Relaxed structures: amorphous Zn74Ge26 oxide

A learned potential made each cell by melting and quenching, and DFT then relaxed it at 0 K.

A cell of the glass, with its volume free (Ge12O57Zn33), relaxed in r2SCAN+rVV10:
102
Lattice="10.7132 0 0 0 10.7132 0 0 0 10.7132" pbc="T T T"
Zn 5.551 6.295 0.076
O 0.226 8.45 0.112
Ge 0.597 1.299 0.237
Zn 3.724 8.828 0.266
O 9.641 0.906 0.45
O 5.244 9.981 0.52
O 3.873 2.183 0.654
O 7.928 9.459 0.892
O 8.902 6.469 0.983
Zn 8.535 4.562 1.114
O 5.235 4.745 1.445
Zn 5.265 0.964 1.496
O 7.072 1.618 1.489
Zn 0.177 5.772 1.535
O 2.231 5.27 1.636
O 5.766 7.42 1.723
O 1.277 1.556 1.799
Zn 7.742 7.746 1.805
Zn 3.592 3.861 1.875
O 2.821 8.596 1.949
Zn 0.864 9.015 1.891
Zn 8.694 0.133 2.047
Zn 6.457 3.315 2.149
O 10.188 4.057 2.153
Zn 2.418 6.845 2.739
Zn 4.826 8.893 2.666
O 0.368 7.296 2.841
Zn 1.042 3.25 2.949
O 7.625 4.729 2.85
Zn 5.952 5.861 2.94
O 4.482 0.113 3.05
Zn 2.745 0.932 2.963
O 10.164 9.701 3.021
O 2.959 2.889 3.382
O 8.07 8.178 3.687
O 8.629 1.099 3.792
Zn 9.381 4.787 3.844
Ge 9.821 8.016 3.987
O 5.863 2.694 4.05
O 1.514 0.482 4.493
Zn 10.285 0.262 4.614
Ge 7.323 1.892 4.626
O 2.57 6.397 4.575
O 5.351 8.655 4.553
O 0.54 4.09 4.675
O 5.614 6.012 4.784
O 9.63 6.416 4.856
Zn 5.328 10.503 4.919
Zn 4.015 2.751 4.992
Zn 6.962 7.631 5.225
O 8.139 3.407 5.334
Zn 4.132 7.344 5.338
Ge 1.753 5.066 5.473
O 10.32 8.937 5.561
O 4.001 0.922 5.775
Zn 6.542 4.728 5.805
Ge 2.51 10.705 5.843
O 6.78 0.77 5.88
O 2.813 8.969 5.885
O 3.089 4.074 6.105
Zn 1.228 7.924 6.206
O 9.941 1.425 6.361
O 1.053 6.088 6.743
O 7.607 6.097 6.738
Ge 9.093 2.885 6.754
Zn 9.713 6.033 6.769
O 7.257 8.64 6.989
Zn 9.098 9.17 7.144
O 4.088 6.796 7.283
O 1.839 0.386 7.408
O 5.836 3.975 7.449
O 9.95 4.188 7.482
Zn 4.085 4.829 7.576
Zn 6.276 1.107 7.745
Zn 0.205 1.159 7.986
O 7.838 2.519 7.963
Ge 7.368 7.212 8.162
O 9.19 7.333 8.355
O 1.593 8.191 8.366
Ge 3.37 7.816 8.479
O 10.144 10.098 8.478
O 4.516 1.606 8.558
Zn 3.161 0.333 8.785
Ge 7.061 4.006 8.838
O 4.001 9.348 8.982
O 7.158 0.302 9.307
O 3.481 4.222 9.35
O 6.818 5.749 9.271
Zn 10.411 4.041 9.397
Ge 0.674 9.32 9.411
O 0.652 2.327 9.505
O 6.555 8.086 9.567
Ge 4.417 2.815 9.83
O 6.12 3.159 10.074
O 8.536 3.743 10.063
O 3.648 6.973 10.066
Zn 9.787 6.994 10.12
O 0.464 5.562 10.206
O 1.65 10.642 10.208
Ge 6.741 9.664 10.337
Zn 8.005 1.759 10.434
Zn 2.375 5.467 10.396
